Relaxed point defects in Ag2Zn3F8 (C2/m)

Each is one defect in a periodic cell, named by the atoms that it adds and removes. Nearby atoms may have rearranged, and its site needn't be the most stable one. Unless it was free, the lattice is the bulk crystal's, which may come from another functional.

Co in place of one Ag atom (Ag11CoF48Zn18, charge +1, atomic moments summing to 2.9 μB), relaxed in r2SCAN:
78
Lattice="0.5069 0 -10.5417 5.4706 9.3666 0.0689 5.4706 -9.3666 0.0689" pbc="T T T"
Ag 2.892 -3.172 -10.388
Ag 8.346 -0.035 -10.426
Ag 2.863 3.18 -10.398
Zn 5.947 9.287 -10.353
F 6.962 -4.421 -9.488
F 6.959 -1.656 -9.479
F 1.601 -1.414 -9.461
F 1.523 1.4 -9.52
F 6.938 1.696 -9.521
F 6.886 4.496 -9.495
F 4.781 -3.042 -8.763
F 4.754 3.08 -8.76
F 4.656 -6.179 -8.559
F 4.68 0.007 -8.518
F 10.435 -0.01 -8.488
F 4.754 6.324 -8.473
Zn 5.821 -7.641 -7.881
Zn 5.786 -4.661 -7.87
Zn 5.813 1.502 -7.855
Zn 5.778 4.72 -7.851
Zn 5.816 -1.461 -7.821
Zn 6.006 7.725 -7.698
F 6.953 -6.146 -7.222
F 6.92 0.025 -7.07
F 6.992 6.115 -7.072
F 6.785 -3.02 -6.886
F 6.783 3.05 -6.9
F 1.868 -0.273 -6.752
F 4.633 -4.456 -6.222
F 4.642 4.486 -6.211
F 4.989 -7.894 -6.107
F 4.562 -1.526 -6.095
F 4.566 1.56 -6.129
F 10.35 -1.315 -5.988
Co 3.446 0.002 -5.394
Ag 8.792 -3.017 -5.278
Ag 8.764 3.071 -5.293
Zn 5.642 -3.07 -5.203
Zn 0.54 0.07 -5.201
Zn 5.648 3.062 -5.208
Ag 2.627 3.404 -5.238
Ag 2.6 -3.251 -5.075
Ag 8.254 0.018 -5.116
F 2.066 1.23 -4.605
F 6.758 -1.705 -4.255
F 6.747 1.679 -4.257
F 6.661 -4.467 -4.176
F 6.712 4.427 -4.188
F 1.542 -1.339 -4.136
F 4.485 -0.022 -3.635
F 4.514 -3.094 -3.502
F 4.523 3.114 -3.513
F 10.253 0.133 -3.437
F 4.594 6.323 -3.368
F 4.483 -6.287 -3.305
Zn 5.558 -1.5 -2.636
Zn 5.521 1.514 -2.649
Zn 5.552 4.74 -2.57
Zn 5.561 -4.725 -2.548
Zn 5.722 7.764 -2.54
Zn 5.405 -7.727 -2.326
F 6.588 0.022 -1.91
F 6.622 -6.282 -1.815
F 6.725 6.199 -1.816
F 6.588 -3.088 -1.649
F 1.094 0.1 -1.628
F 6.554 3.112 -1.647
F 4.388 -1.673 -1.01
F 4.352 1.704 -1.027
F 4.355 4.528 -0.959
F 4.416 -4.508 -0.933
F 9.964 -1.422 -0.869
F 9.739 1.332 -0.657
Zn 5.416 -3.038 0.031
Ag 3.026 0.018 -0.016
Zn 5.363 3.081 0.026
Ag 8.39 3.238 0.048
Ag 8.52 -3.075 0.104

Co in place of one Ag atom (Ag11CoF48Zn18, charge +3, atomic moments summing to 5 μB), relaxed in r2SCAN:
78
Lattice="0.5069 0 -10.5417 5.4706 9.3666 0.0689 5.4706 -9.3666 0.0689" pbc="T T T"
Ag 2.895 -3.178 -10.405
Ag 2.86 3.187 -10.414
Zn 5.962 9.278 -10.32
F 6.975 1.699 -9.552
F 6.977 -4.415 -9.473
F 6.987 -1.654 -9.526
F 1.552 1.413 -9.509
F 6.9 4.492 -9.488
F 1.658 -1.42 -9.449
F 4.766 -3.019 -8.799
F 4.743 3.062 -8.789
F 4.7 -6.166 -8.589
F 4.713 0.006 -8.603
F 10.48 -0.011 -8.461
F 4.782 6.308 -8.535
Zn 5.848 -7.623 -7.873
Zn 5.778 -4.637 -7.868
Zn 5.826 -1.458 -7.872
Zn 5.842 1.498 -7.889
Zn 5.762 4.704 -7.853
Zn 6.013 7.71 -7.711
F 6.938 -6.109 -7.117
F 6.889 0.011 -7.067
F 6.94 6.099 -6.997
F 6.751 -2.985 -6.895
F 6.766 3.04 -6.91
F 1.93 -0.295 -6.706
F 4.604 -4.419 -6.225
F 4.588 4.439 -6.22
F 5.049 -7.9 -6.086
F 4.464 -1.476 -6.07
F 4.548 1.482 -6.145
F 10.342 -1.337 -6.005
Co 3.48 0.004 -5.373
Ag 8.806 -3.015 -5.257
Ag 8.793 3.036 -5.283
Zn 5.658 -3.078 -5.199
Zn 0.531 0.02 -5.208
Zn 5.664 3.059 -5.222
Ag 2.631 3.352 -5.226
Ag 2.603 -3.274 -5.099
Ag 8.233 0.024 -5.121
F 2.192 1.208 -4.67
F 6.733 -1.696 -4.266
F 6.726 1.676 -4.257
F 6.683 -4.483 -4.177
F 6.715 4.435 -4.191
F 1.609 -1.318 -4.142
F 4.451 -0.005 -3.669
F 4.478 3.122 -3.569
F 4.49 -3.103 -3.532
F 10.301 0.131 -3.426
F 4.648 6.349 -3.385
F 4.489 -6.295 -3.301
Zn 5.539 -1.514 -2.639
Zn 5.508 1.537 -2.647
Zn 5.554 4.753 -2.574
Zn 5.558 -4.734 -2.548
Zn 5.763 7.786 -2.527
Zn 5.346 -7.733 -2.267
F 6.536 0.02 -1.917
F 6.587 -6.297 -1.758
F 6.725 6.21 -1.763
F 6.585 -3.1 -1.658
F 6.55 3.124 -1.655
F 1.113 0.116 -1.58
F 4.364 -1.682 -1.012
F 4.329 1.712 -1.03
F 4.338 4.521 -0.975
F 4.388 -4.511 -0.934
F 9.977 -1.412 -0.857
F 9.677 1.306 -0.606
Zn 5.421 -3.058 0.012
Ag 3.029 0.028 -0.02
Zn 5.369 3.087 0.016
Ag 8.541 -3.083 0.086
Ag 7.82 -0.063 0.072
Ag 8.384 3.245 0.078

Co in place of one Ag atom (Ag11CoF48Zn18, charge +1, atomic moments summing to 2.9 μB), loosely relaxed in HSE06:
78
Lattice="0.5069 0 -10.5417 5.4706 9.3666 0.0689 5.4706 -9.3666 0.0689" pbc="T T T"
Ag 2.872 -3.167 -10.382
Ag 8.319 -0.014 -10.426
Ag 2.84 3.177 -10.396
Zn 5.954 9.293 -10.36
F 6.967 -4.421 -9.487
F 6.97 -1.658 -9.483
F 1.6 -1.407 -9.462
F 1.532 1.394 -9.516
F 6.937 1.703 -9.518
F 6.895 4.486 -9.498
F 4.783 -3.034 -8.769
F 4.759 3.081 -8.764
F 4.652 -6.177 -8.545
F 4.681 0.011 -8.507
F 10.433 -0.008 -8.498
F 4.758 6.326 -8.459
Zn 5.821 -7.643 -7.885
Zn 5.779 -4.65 -7.875
Zn 5.817 1.505 -7.852
Zn 5.781 4.713 -7.853
Zn 5.821 -1.465 -7.83
Zn 6.014 7.732 -7.695
F 6.949 -6.14 -7.234
F 6.919 0.021 -7.07
F 6.989 6.109 -7.079
F 6.781 -3.024 -6.881
F 6.786 3.048 -6.9
F 1.866 -0.264 -6.749
F 4.629 -4.442 -6.221
F 4.629 4.472 -6.216
F 4.991 -7.902 -6.11
F 4.56 -1.525 -6.093
F 4.56 1.56 -6.131
F 10.345 -1.314 -5.994
Co 3.451 0.008 -5.393
Ag 8.819 -3.022 -5.287
Ag 8.793 3.08 -5.3
Zn 5.646 -3.065 -5.194
Zn 0.543 0.061 -5.204
Zn 5.651 3.062 -5.211
Ag 2.601 3.367 -5.229
Ag 2.576 -3.232 -5.07
Ag 8.233 0.015 -5.106
F 2.061 1.215 -4.579
F 6.77 -1.707 -4.252
F 6.749 1.686 -4.251
F 6.675 -4.464 -4.177
F 6.714 4.427 -4.187
F 1.541 -1.337 -4.126
F 4.489 -0.014 -3.63
F 4.516 -3.088 -3.503
F 4.529 3.114 -3.518
F 10.256 0.135 -3.443
F 4.597 6.324 -3.358
F 4.49 -6.284 -3.296
Zn 5.559 -4.714 -2.554
Zn 5.558 -1.503 -2.637
Zn 5.52 1.518 -2.64
Zn 5.55 4.735 -2.565
Zn 5.721 7.769 -2.536
Zn 5.412 -7.736 -2.328
F 6.588 0.018 -1.917
F 6.619 -6.278 -1.832
F 6.716 6.198 -1.817
F 6.584 -3.088 -1.649
F 1.097 0.093 -1.627
F 6.551 3.109 -1.646
F 4.383 -1.681 -1.015
F 4.341 1.706 -1.029
F 4.343 4.519 -0.962
F 4.41 -4.502 -0.933
F 9.952 -1.413 -0.868
F 9.743 1.329 -0.664
Zn 5.42 -3.037 0.033
Ag 3.047 0.013 -0.02
Zn 5.361 3.079 0.022
Ag 8.41 3.222 0.041
Ag 8.539 -3.086 0.1

Co in place of one Ag atom (Ag11CoF48Zn18, atomic moments summing to 2.4 μB), relaxed in HSE06:
78
Lattice="0.5069 0 -10.5417 5.4706 9.3666 0.0689 5.4706 -9.3666 0.0689" pbc="T T T"
Ag 2.852 -3.302 -10.461
Zn 5.914 -3.103 -10.424
Zn 5.933 3.13 -10.424
Ag 2.862 3.295 -10.41
Ag 8.365 -0.001 -10.261
F 1.594 -1.424 -9.633
F 1.601 1.396 -9.647
F 6.993 -4.406 -9.371
F 6.852 -1.632 -9.436
F 6.871 1.65 -9.446
F 6.996 4.434 -9.354
F 10.396 -0.002 -8.764
F 4.732 -3.095 -8.7
F 4.743 3.1 -8.701
F 4.746 -6.252 -8.611
F 4.74 6.254 -8.571
F 4.547 0.007 -8.409
Zn 5.951 -7.731 -7.94
Zn 5.957 7.733 -7.915
Zn 5.756 -4.715 -7.81
Zn 5.698 -1.478 -7.785
Zn 5.718 1.481 -7.801
Zn 5.766 4.718 -7.79
F 6.969 -6.182 -7.18
F 6.947 6.189 -7.116
F 1.591 0.011 -7.042
F 6.794 0.001 -6.998
F 6.704 -2.989 -6.83
F 6.702 2.987 -6.825
F 4.641 -4.472 -6.152
F 10.292 -1.388 -6.196
F 10.316 1.436 -6.195
F 4.621 4.451 -6.152
F 4.395 -1.5 -5.988
F 4.394 1.495 -5.984
Zn 0.404 0.014 -5.416
Ag 8.773 -2.986 -5.318
Ag 8.769 2.987 -5.275
Ag 2.55 3.396 -5.18
Ag 2.575 -3.388 -5.129
Zn 5.592 -3.017 -5.138
Co 3.368 0.003 -5.112
Zn 5.581 3.001 -5.138
Ag 8.167 0.003 -5.043
F 1.786 -1.247 -4.463
F 1.754 1.281 -4.44
F 6.621 -1.598 -4.167
F 6.613 1.592 -4.158
F 6.757 4.307 -4.156
F 6.77 -4.313 -4.137
F 10.345 -0.009 -3.554
F 4.742 -6.309 -3.46
F 4.728 6.308 -3.486
F 4.508 -3.135 -3.429
F 4.321 -0.009 -3.37
F 4.496 3.125 -3.427
Zn 5.874 -7.759 -2.673
Zn 5.841 7.758 -2.68
Zn 5.606 4.741 -2.562
Zn 5.622 -4.741 -2.54
Zn 5.508 -1.521 -2.511
Zn 5.498 1.52 -2.502
F 6.881 -6.211 -1.958
F 6.883 6.215 -2.011
F 1.319 -0.013 -1.819
F 6.503 0.001 -1.72
F 6.588 -3.085 -1.577
F 6.59 3.095 -1.586
F 10.058 -1.423 -1.027
F 10.072 1.395 -1.036
F 4.492 -4.601 -0.898
F 4.303 -1.795 -0.934
F 4.309 1.814 -0.92
F 4.514 4.627 -0.897
Zn 0.055 -0.016 -0.116
Ag 8.569 2.951 -0.064
Ag 8.556 -2.964 -0.018
Ag 3.098 0.003 0.003

Mn in place of one Zn atom (Ag12F48MnZn17, charge +1, atomic moments summing to 3.9 μB), loosely relaxed in r2SCAN:
78
Lattice="0.5069 0 -10.5417 5.4706 9.3666 0.0689 5.4706 -9.3666 0.0689" pbc="T T T"
Zn 5.98 -3.171 -10.47
Mn 0.507 0 -10.522
Zn 5.981 3.171 -10.466
Ag 2.953 -3.088 -10.377
Ag 2.953 3.085 -10.379
Ag 8.273 0 -10.255
F 1.432 -1.322 -9.58
F 1.43 1.322 -9.58
F 7.012 -4.568 -9.472
F 7.013 4.565 -9.466
F 7.006 -1.786 -9.446
F 7.003 1.781 -9.445
F 4.805 -3.148 -8.775
F 4.805 3.14 -8.772
F 10.21 -0.001 -8.662
F 4.733 -6.266 -8.6
F 4.729 -0.005 -8.607
F 4.738 6.265 -8.599
Zn 5.861 -4.752 -7.84
Zn 5.819 -1.52 -7.834
Zn 5.815 1.518 -7.834
Zn 5.859 4.753 -7.837
Zn 5.738 7.747 -7.75
Zn 5.728 -7.743 -7.745
F 6.942 -6.298 -7.149
F 6.921 0.002 -7.143
F 6.946 6.301 -7.146
F 1.304 0.007 -7.014
F 6.863 -3.136 -6.907
F 6.861 3.144 -6.904
F 4.709 -4.561 -6.213
F 4.672 -1.747 -6.202
F 4.67 1.749 -6.202
F 4.704 4.559 -6.21
F 10.091 -1.394 -6.045
F 10.084 1.394 -6.04
Ag 3.331 0 -5.29
Ag 2.708 -3.172 -5.214
Ag 8.747 -3.184 -5.162
Zn 5.727 -3.143 -5.201
Zn 0.254 0 -5.246
Zn 5.724 3.142 -5.198
Ag 2.705 3.168 -5.218
Ag 8.744 3.19 -5.162
Ag 8.116 -0.001 -5.107
F 1.363 -1.394 -4.315
F 1.361 1.393 -4.314
F 6.745 -4.561 -4.186
F 6.789 -1.754 -4.197
F 6.787 1.753 -4.197
F 6.738 4.564 -4.183
F 4.593 -3.14 -3.493
F 4.592 3.133 -3.489
F 4.539 -0.003 -3.259
F 10.144 -0.006 -3.342
F 4.512 -6.304 -3.232
F 4.509 6.302 -3.227
Zn 5.714 -7.747 -2.609
Zn 5.598 -4.75 -2.555
Zn 5.644 -1.518 -2.564
Zn 5.641 1.519 -2.564
Zn 5.594 4.752 -2.55
Zn 5.717 7.745 -2.609
F 6.714 -6.259 -1.775
F 6.739 0.004 -1.804
F 6.715 6.264 -1.77
F 1.236 0.001 -1.696
F 6.65 -3.142 -1.624
F 6.648 3.151 -1.622
F 4.435 -4.554 -0.931
F 4.467 -1.768 -0.944
F 4.465 1.772 -0.944
F 4.435 4.557 -0.925
F 10.002 -1.317 -0.783
F 10.007 1.323 -0.785
Ag 3.166 0 -0.142
Ag 8.498 -3.114 0.004
Ag 8.497 3.118 0.001

Mn in place of one Zn atom (Ag12F48MnZn17, charge -1, atomic moments summing to 4.3 μB), relaxed in r2SCAN:
78
Lattice="0.5069 0 -10.5417 5.4706 9.3666 0.0689 5.4706 -9.3666 0.0689" pbc="T T T"
Ag 2.945 -3.138 -10.412
Ag 8.409 -0.002 -10.361
Ag 2.948 3.143 -10.442
F 1.604 1.364 -9.583
F 7.008 -4.524 -9.469
F 7.019 -1.728 -9.467
F 1.543 -1.428 -9.522
F 7.013 1.713 -9.466
F 7.01 4.508 -9.469
F 4.827 -3.102 -8.764
F 4.826 3.106 -8.763
F 10.301 -0.056 -8.707
F 4.727 -6.176 -8.579
F 4.745 -0.001 -8.561
F 4.737 6.216 -8.558
Mn 5.869 -7.74 -7.82
Zn 5.853 -4.694 -7.835
Zn 5.864 -1.493 -7.836
Zn 5.855 1.502 -7.832
Zn 5.855 4.718 -7.839
Zn 5.851 7.711 -7.826
F 7 -6.155 -7.085
F 6.979 0.007 -7.11
F 6.974 6.217 -7.108
F 6.889 -3.1 -6.91
F 1.423 -0.059 -6.937
F 6.888 3.115 -6.912
F 4.692 -4.516 -6.206
F 4.708 -1.721 -6.206
F 4.698 1.721 -6.203
F 4.702 4.516 -6.207
F 10.166 -1.42 -6.133
F 10.13 1.375 -6.063
Ag 3.309 -0.011 -5.314
Zn 5.728 -3.126 -5.2
Ag 8.771 -3.144 -5.247
Zn 5.73 3.122 -5.202
Ag 8.763 3.144 -5.228
Zn 5.715 9.331 -5.17
Ag 2.689 -3.113 -5.147
Ag 8.146 -0.013 -5.065
Ag 2.688 3.106 -5.11
F 1.278 1.377 -4.258
F 6.747 -4.533 -4.199
F 6.764 -1.738 -4.192
F 1.273 -1.432 -4.244
F 6.756 1.721 -4.198
F 6.759 4.522 -4.195
F 4.572 -3.133 -3.49
F 4.575 3.109 -3.488
F 10.033 -0.023 -3.393
F 4.477 -6.26 -3.268
F 4.492 -0.014 -3.294
F 4.479 6.223 -3.281
Zn 5.596 -7.763 -2.556
Zn 5.599 -4.748 -2.567
Zn 5.605 -1.515 -2.567
Zn 5.601 1.494 -2.569
Zn 5.605 4.726 -2.565
Zn 5.592 7.724 -2.549
F 6.716 -6.252 -1.851
F 6.72 -0.006 -1.852
F 6.705 6.228 -1.819
F 1.156 -0.019 -1.716
F 6.633 -3.128 -1.645
F 6.633 3.114 -1.646
F 4.448 -4.521 -0.937
F 4.454 -1.727 -0.939
F 9.902 -1.416 -0.858
F 4.448 1.713 -0.94
F 4.448 4.507 -0.938
F 9.929 1.388 -0.842
Ag 3.06 -0.021 -0.061
Ag 8.515 -3.149 0.023
Zn 0.02 -0.034 -0.003
Ag 8.515 3.123 -0.004
Zn 5.48 -3.123 0.066
Zn 5.478 3.109 0.068

Mn in place of one Zn atom (Ag12F48MnZn17, atomic moments summing to 4.8 μB), relaxed in r2SCAN:
78
Lattice="0.5069 0 -10.5417 5.4706 9.3666 0.0689 5.4706 -9.3666 0.0689" pbc="T T T"
Zn 5.997 3.122 -10.47
Ag 2.94 -3.121 -10.423
Ag 8.398 -0.008 -10.366
Ag 2.952 3.143 -10.445
F 1.589 1.374 -9.601
F 7.017 -4.517 -9.472
F 7.022 -1.73 -9.46
F 1.548 -1.411 -9.531
F 7.027 1.726 -9.462
F 7.023 4.519 -9.466
F 4.826 -3.099 -8.774
F 4.829 3.116 -8.774
F 10.284 -0.057 -8.727
F 4.726 -6.164 -8.592
F 4.756 0.007 -8.584
F 4.75 6.222 -8.575
Mn 5.854 -7.741 -7.834
Zn 5.851 -4.688 -7.838
Zn 5.853 -1.489 -7.836
Zn 5.851 1.512 -7.837
Zn 5.854 4.723 -7.837
Zn 5.851 7.725 -7.836
F 6.979 -6.156 -7.081
F 6.948 0.012 -7.089
F 6.955 6.228 -7.098
F 6.877 -3.094 -6.901
F 1.421 -0.052 -6.944
F 6.876 3.122 -6.9
F 4.681 -4.511 -6.205
F 4.685 -1.725 -6.211
F 4.674 1.731 -6.214
F 4.686 4.523 -6.208
F 10.154 -1.407 -6.143
F 10.117 1.379 -6.069
Ag 8.764 -3.124 -5.252
Ag 3.304 -0.005 -5.309
Ag 2.678 -3.128 -5.154
Zn 5.715 -3.122 -5.2
Zn 5.707 3.124 -5.204
Ag 8.752 3.144 -5.226
Zn 5.72 9.338 -5.186
Ag 8.144 -0.007 -5.067
Ag 2.678 3.128 -5.125
F 1.288 -1.418 -4.255
F 1.284 1.383 -4.266
F 6.751 -4.514 -4.194
F 6.751 -1.727 -4.197
F 6.742 1.723 -4.204
F 6.754 4.511 -4.196
F 4.564 -3.125 -3.492
F 4.563 3.116 -3.49
F 10.043 -0.018 -3.411
F 4.487 -6.25 -3.286
F 4.486 -0.005 -3.286
F 4.492 6.226 -3.306
Zn 5.599 -7.754 -2.564
Zn 5.597 -4.738 -2.566
Zn 5.599 -1.51 -2.566
Zn 5.597 1.504 -2.567
Zn 5.6 4.729 -2.565
Zn 5.596 7.728 -2.565
F 6.707 -6.243 -1.843
F 6.711 0.001 -1.849
F 6.704 6.232 -1.826
F 1.153 -0.012 -1.718
F 6.632 -3.119 -1.64
F 6.634 3.122 -1.643
F 4.44 -4.509 -0.94
F 4.45 -1.72 -0.932
F 9.904 -1.415 -0.876
F 9.913 1.385 -0.862
F 4.452 1.727 -0.932
F 4.446 4.514 -0.933
Ag 3.054 -0.005 -0.064
Ag 8.518 -3.131 0.024
Ag 8.52 3.129 -0.006
Zn 5.482 -3.121 0.067
Zn 5.476 9.337 0.057

Mn in place of one Zn atom (Ag12F48MnZn17, charge +2, atomic moments summing to 2.9 μB), relaxed in r2SCAN:
78
Lattice="0.5069 0 -10.5417 5.4706 9.3666 0.0689 5.4706 -9.3666 0.0689" pbc="T T T"
Zn 5.98 -3.154 -10.469
Mn 0.505 0 -10.52
Zn 5.98 3.155 -10.466
Ag 2.961 -3.084 -10.379
Ag 2.961 3.084 -10.374
Ag 8.15 0 -10.344
F 1.442 -1.298 -9.624
F 1.446 1.292 -9.619
F 7.039 -4.552 -9.495
F 7.042 4.551 -9.491
F 6.994 -1.774 -9.428
F 6.993 1.772 -9.426
F 10.262 -0.002 -8.97
F 4.812 -3.145 -8.774
F 4.812 3.139 -8.771
F 4.799 -6.295 -8.636
F 4.795 6.291 -8.636
F 4.71 -0.003 -8.5
Zn 5.892 -4.734 -7.865
Zn 5.891 4.736 -7.864
Zn 5.835 -1.524 -7.791
Zn 5.831 1.525 -7.791
Zn 5.803 -7.684 -7.713
Zn 5.79 7.69 -7.718
F 7.021 -6.262 -7.168
F 7.014 6.273 -7.168
F 1.257 0.002 -7.098
F 6.942 0.003 -7.118
F 6.876 -3.135 -6.902
F 6.876 3.143 -6.899
F 4.737 -4.603 -6.239
F 4.663 -1.782 -6.177
F 4.66 1.786 -6.179
F 4.742 4.608 -6.236
F 10.1 -1.377 -6.069
F 10.108 1.387 -6.065
Ag 3.359 0 -5.318
Zn 5.722 -9.366 -5.178
Ag 2.716 -3.185 -5.192
Zn 5.728 -3.192 -5.199
Ag 8.734 -3.202 -5.188
Ag 2.719 3.187 -5.191
Zn 5.724 3.191 -5.197
Ag 8.736 3.2 -5.185
Ag 8.091 0 -5.071
F 1.342 -1.384 -4.297
F 1.35 1.375 -4.292
F 6.704 -4.614 -4.161
F 6.801 -1.794 -4.215
F 6.799 1.791 -4.215
F 6.707 4.61 -4.157
F 4.578 -3.138 -3.494
F 4.578 3.131 -3.492
F 4.525 -0.003 -3.279
F 10.188 -0.002 -3.264
F 4.431 -6.272 -3.209
F 4.425 6.264 -3.208
Zn 5.65 -7.689 -2.652
Zn 5.641 7.685 -2.655
Zn 5.634 -1.526 -2.602
Zn 5.629 1.526 -2.601
Zn 5.561 -4.734 -2.529
Zn 5.558 4.733 -2.528
F 6.755 0.004 -1.898
F 6.652 -6.287 -1.742
F 6.648 6.292 -1.742
F 6.643 -3.144 -1.62
F 6.643 3.151 -1.618
F 1.184 0.003 -1.392
F 4.47 -1.765 -0.967
F 4.468 1.769 -0.965
F 4.406 -4.543 -0.903
F 4.408 4.545 -0.898
F 10.005 -1.293 -0.747
F 10.01 1.298 -0.743
Ag 8.492 -3.095 -0.008
Ag 3.302 0 -0.048
Ag 8.493 3.095 -0.006

Mn in place of one Zn atom (Ag12F48MnZn17, charge +3, atomic moments summing to 1.9 μB), loosely relaxed in r2SCAN:
78
Lattice="0.5069 0 -10.5417 5.4706 9.3666 0.0689 5.4706 -9.3666 0.0689" pbc="T T T"
Zn 6.016 3.12 -10.457
Ag 2.916 -3.06 -10.416
Ag 8.324 -0.007 -10.398
F 1.497 -1.243 -9.475
F 7.066 4.534 -9.46
F 6.951 -4.663 -9.435
F 7.067 -1.821 -9.445
F 1.445 1.558 -9.356
F 7.075 1.736 -9.433
F 4.785 -3.142 -8.815
F 4.837 3.112 -8.779
F 4.783 6.231 -8.655
F 4.801 -6.449 -8.551
F 4.786 -0.001 -8.635
F 10.306 0.235 -8.598
Zn 5.853 -1.503 -7.852
Mn 5.819 -7.775 -7.807
Zn 5.831 -4.661 -7.841
Zn 5.851 1.51 -7.814
Zn 5.853 4.708 -7.841
Zn 5.862 7.666 -7.844
F 6.951 6.231 -7.054
F 6.814 -6.437 -7.05
F 6.917 -0.006 -7.032
F 1.372 0.249 -7.041
F 6.885 -3.136 -6.898
F 6.872 3.138 -6.864
F 10.197 1.496 -6.255
F 4.714 -4.619 -6.241
F 4.643 -1.793 -6.245
F 10.224 -1.305 -6.196
F 4.626 1.764 -6.208
F 4.638 4.574 -6.221
Ag 3.363 -0.022 -5.28
Zn 5.709 -3.147 -5.211
Ag 8.785 -3.066 -5.205
Zn 5.668 3.173 -5.196
Ag 8.691 3.166 -5.157
Ag 2.677 -3.13 -5.126
Ag 2.692 3.14 -5.108
Zn 5.736 9.338 -5.14
Ag 8.085 0.011 -5.012
F 1.264 1.404 -4.316
F 6.765 -4.546 -4.231
F 6.789 -1.779 -4.204
F 1.312 -1.386 -4.224
F 6.775 1.791 -4.218
F 6.722 4.58 -4.191
F 4.566 -3.14 -3.52
F 4.561 3.131 -3.478
F 4.515 -6.247 -3.359
F 10.019 0.019 -3.435
F 4.525 -0.009 -3.3
F 4.5 6.273 -3.311
Zn 5.594 -7.73 -2.575
Zn 5.615 -4.74 -2.584
Zn 5.617 -1.525 -2.569
Zn 5.606 1.521 -2.573
Zn 5.573 4.752 -2.536
Zn 5.572 7.763 -2.531
F 6.718 0.004 -1.869
F 6.707 -6.251 -1.829
F 1.153 0.027 -1.669
F 6.622 6.278 -1.703
F 6.665 -3.147 -1.623
F 6.614 3.145 -1.636
F 4.448 -4.556 -0.95
F 4.453 -1.78 -0.94
F 4.44 1.734 -0.916
F 4.413 4.521 -0.893
F 9.837 -1.323 -0.838
F 9.942 1.473 -0.814
Ag 3.113 -0.028 -0.117
Ag 8.513 -3.144 -0.004
Ag 2.475 3.09 0.026
Ag 8.496 3.181 -0.003
Zn 5.497 -3.182 0.059
Zn 10.913 0.045 0.112

Mn in place of one Zn atom (Ag12F48MnZn17, charge +2, atomic moments summing to 2.9 μB), loosely relaxed in HSE06:
78
Lattice="0.5069 0 -10.5417 5.4706 9.3666 0.0689 5.4706 -9.3666 0.0689" pbc="T T T"
Zn 6.009 -3.168 -10.47
Zn 6.035 3.121 -10.463
Ag 2.894 -3.058 -10.413
Ag 8.298 -0.036 -10.401
F 1.482 -1.247 -9.452
F 6.969 -4.645 -9.423
F 7.054 -1.809 -9.429
F 1.457 1.528 -9.361
F 7.088 1.741 -9.443
F 7.067 4.522 -9.447
F 4.817 -3.145 -8.786
F 4.846 3.101 -8.791
F 4.843 -6.465 -8.557
F 4.768 -0.009 -8.612
F 10.334 0.273 -8.581
F 4.749 6.213 -8.601
Mn 5.855 -7.76 -7.835
Zn 5.85 -4.648 -7.838
Zn 5.852 -1.499 -7.836
Zn 5.853 1.495 -7.838
Zn 5.853 4.685 -7.838
Zn 5.852 7.629 -7.837
F 6.864 -6.463 -7.114
F 6.937 -0.008 -7.061
F 1.374 0.277 -7.086
F 6.957 6.213 -7.075
F 6.885 -3.146 -6.889
F 6.86 3.102 -6.885
F 4.732 -4.646 -6.252
F 10.251 1.529 -6.309
F 4.649 -1.809 -6.244
F 10.225 -1.248 -6.22
F 4.616 1.744 -6.234
F 4.638 4.524 -6.229
Ag 8.81 -3.059 -5.261
Ag 3.405 -0.034 -5.278
Zn 5.693 -3.171 -5.204
Zn 0.269 0.003 -5.219
Zn 5.669 3.123 -5.213
Ag 8.708 3.145 -5.153
Ag 2.659 -3.155 -5.094
Ag 2.695 3.164 -5.071
Ag 8.057 -0.022 -5
F 1.316 -1.365 -4.269
F 1.253 1.428 -4.329
F 6.739 -4.559 -4.219
F 6.745 -1.785 -4.208
F 6.741 1.74 -4.223
F 6.727 4.515 -4.213
F 4.564 -3.156 -3.5
F 4.571 3.115 -3.48
F 10.043 0.018 -3.437
F 4.479 -6.262 -3.288
F 4.507 6.261 -3.321
F 4.474 -0.016 -3.24
Zn 5.598 -7.732 -2.563
Zn 5.597 -4.75 -2.565
Zn 5.598 -1.535 -2.567
Zn 5.597 1.504 -2.568
Zn 5.598 4.739 -2.566
Zn 5.597 7.738 -2.565
F 6.722 -0.015 -1.898
F 6.715 -6.26 -1.839
F 6.688 6.261 -1.809
F 1.151 0.019 -1.692
F 6.625 3.115 -1.655
F 6.631 -3.155 -1.632
F 4.454 -4.555 -0.912
F 4.453 -1.781 -0.925
F 9.879 -1.364 -0.858
F 4.455 1.74 -0.913
F 4.469 4.514 -0.92
F 9.943 1.429 -0.797
Ag 3.139 -0.021 -0.131
Ag 8.501 3.165 -0.056
Ag 8.535 -3.157 -0.038
Ag 2.49 3.146 0.023
Zn 10.927 0.003 0.092
